Relaxed point defects in V3SiN (Cmcm)

Each is one defect in a periodic cell, named by the atoms that it adds and removes. Nearby atoms may have rearranged, and its site needn't be the most stable one. Unless it was free, the lattice is the bulk crystal's, which may come from another functional.

One N vacancy (N15Si16V48), relaxed in r2SCAN:
79
Lattice="6.0117 0 -7.6463 -6.0117 0 -7.6463 0 9.7847 0" pbc="T T T"
V 0 3.577 -14.941
V 0 0.301 -13.578
Si -1.451 2.374 -13.378
Si 1.451 2.374 -13.378
Si 0 7.352 -13.414
V 0 3.645 -11.816
V -1.514 8.469 -11.816
V 1.514 8.469 -11.816
N 0 9.777 -11.554
N -1.516 4.912 -11.482
N 1.516 4.912 -11.482
V -1.484 1.273 -11.147
V 1.484 1.273 -11.147
V -3.016 6.194 -11.1
V 0 6.214 -11.121
V 3.016 6.194 -11.1
Si -2.972 2.487 -9.575
Si 0 2.5 -9.584
Si 2.972 2.487 -9.575
V -1.504 4.459 -9.56
V 1.504 4.459 -9.56
V -3.004 9.317 -9.553
V 0 9.343 -9.596
V 3.004 9.317 -9.553
V -4.513 4.382 -9.549
V 4.513 4.382 -9.549
Si -1.495 7.382 -9.548
Si 1.495 7.382 -9.548
V -4.439 1.33 -8.022
V -1.478 1.298 -8.011
V 1.478 1.298 -8.011
V 4.439 1.33 -8.022
V -3.019 6.207 -8.001
V 0 6.185 -7.981
V 3.019 6.207 -8.001
N -2.988 0 -7.646
N 0 0 -7.646
N 2.988 0 -7.646
N -4.515 4.892 -7.646
N -1.518 4.892 -7.646
N 1.518 4.892 -7.646
N 4.515 4.892 -7.646
V -3.019 3.577 -7.292
V 0 3.6 -7.312
V 3.019 3.577 -7.292
V -4.439 8.455 -7.271
V -1.478 8.487 -7.282
V 1.478 8.487 -7.282
V 4.439 8.455 -7.271
V 0 0.441 -5.696
V -3.004 0.467 -5.74
V 3.004 0.467 -5.74
Si -1.495 2.403 -5.745
Si 1.495 2.403 -5.745
V -1.504 5.326 -5.733
V 1.504 5.326 -5.733
V -4.513 5.403 -5.744
V 4.513 5.403 -5.744
Si -2.972 7.298 -5.718
Si 0 7.284 -5.709
Si 2.972 7.298 -5.718
V -3.016 3.59 -4.192
V 0 3.57 -4.172
V 3.016 3.59 -4.192
V -1.484 8.512 -4.146
V 1.484 8.512 -4.146
N -3.006 0 -3.823
N 3.006 0 -3.823
N -1.516 4.873 -3.81
N 1.516 4.873 -3.81
N 0 0.008 -3.738
V -1.514 1.316 -3.477
V 1.514 1.316 -3.477
V 0 6.139 -3.476
Si 0 2.432 -1.879
Si -1.451 7.41 -1.915
Si 1.451 7.41 -1.915
V 0 9.484 -1.715
V 0 6.208 -0.352
